Relaxed crystal structures

PbMn2GeO6 (R3), relaxed in r2SCAN+rVV10:
{"group": "R3", "cell": {"a": 5.128, "c": 15.031}, "sites": [["Pb", "3a", 0, 0, 0.358], ["Mn", "3a", 0, 0, 0.6181], ["Mn", "3a", 0, 0, 0.144], ["Ge", "3a", 0, 0, 0.8241], ["O", "9b", 0.3309, 0.0169, 0.2175], ["O", "9b", 0.6756, 0.9039, 0.7418]]}

PbMn2O3(CO3) (P-1), relaxed in r2SCAN+rVV10:
{"group": "P-1", "cell": {"a": 4.998, "b": 5.142, "c": 10.115, "alpha": 83.01, "beta": 88.85, "gamma": 60.98}, "sites": [["Pb", "2i", 0.2449, 0.488, 0.1614], ["Mn", "2i", 0.0312, 0.9477, 0.6737], ["Mn", "2i", 0.3363, 0.3288, 0.5042], ["C", "2i", 0.4392, 0.1511, 0.8636], ["O", "2i", 0.0002, 0.6514, 0.3965], ["O", "2i", 0.2674, 0.9781, 0.1455], ["O", "2i", 0.2907, 0.0127, 0.8447], ["O", "2i", 0.297, 0.4189, 0.8969], ["O", "2i", 0.3439, 0.038, 0.403], ["O", "2i", 0.3883, 0.5966, 0.6068]]}

PbMn2O3(CO3) (P1), relaxed in r2SCAN+rVV10:
{"group": "P1", "cell": {"a": 5.035, "b": 5.041, "c": 10.762, "alpha": 86.96, "beta": 83.85, "gamma": 62.92}, "sites": [["Pb", "1a", 0, 0, 0], ["Pb", "1a", 0.4835, 0.3633, 0.5496], ["Mn", "1a", 0.2362, 0.6817, 0.275], ["Mn", "1a", 0.568, 0.0122, 0.2739], ["Mn", "1a", 0.7424, 0.6812, 0.7745], ["Mn", "1a", 0.8984, 0.3475, 0.2755], ["C", "1a", 0.1144, 0.042, 0.6547], ["C", "1a", 0.3664, 0.3222, 0.8938], ["O", "1a", 0.0768, 0.4518, 0.9041], ["O", "1a", 0.2298, 0.3381, 0.3612], ["O", "1a", 0.2795, 0.9877, 0.1783], ["O", "1a", 0.4025, 0.9141, 0.6487], ["O", "1a", 0.5055, 0.0367, 0.9056], ["O", "1a", 0.511, 0.4747, 0.8789], ["O", "1a", 0.5181, 0.705, 0.3709], ["O", "1a", 0.6363, 0.2952, 0.1721], ["O", "1a", 0.8263, 0.0576, 0.3765], ["O", "1a", 0.9145, 0.6925, 0.1886], ["O", "1a", 0.9687, 0.8904, 0.6678], ["O", "1a", 0.9746, 0.328, 0.6403]]}

PbMn2O3(CO3) (R-3), relaxed in r2SCAN+rVV10:
{"group": "R-3", "cell": {"a": 4.905, "c": 38.966}, "sites": [["Pb", "6c", 0, 0, 0.0584], ["Mn", "6c", 0, 0, 0.162], ["Mn", "6c", 0, 0, 0.3333], ["C", "6c", 0, 0, 0.468], ["O", "18f", 0.3739, -0.0002, 0.0272], ["O", "18f", 0.5894, 0.6524, 0.1354]]}

PbMn2O3(CO3) (R3), relaxed in r2SCAN+rVV10:
{"group": "R3", "cell": {"a": 4.952, "c": 33.057}, "sites": [["Pb", "3a", 0, 0, 0.931], ["Pb", "3a", 0, 0, 0.5433], ["Mn", "3a", 0, 0, 0.054], ["Mn", "3a", 0, 0, 0.7902], ["Mn", "3a", 0, 0, 0.3279], ["Mn", "3a", 0, 0, 0.6616], ["C", "3a", 0, 0, 0.4325], ["C", "3a", 0, 0, 0.1724], ["O", "9b", 0.6458, 0.0004, 0.024], ["O", "9b", 0.3899, 0.0013, 0.9605], ["O", "9b", 0.6046, 0.6904, 0.0999], ["O", "9b", 0.2877, 0.2181, 0.1735]]}
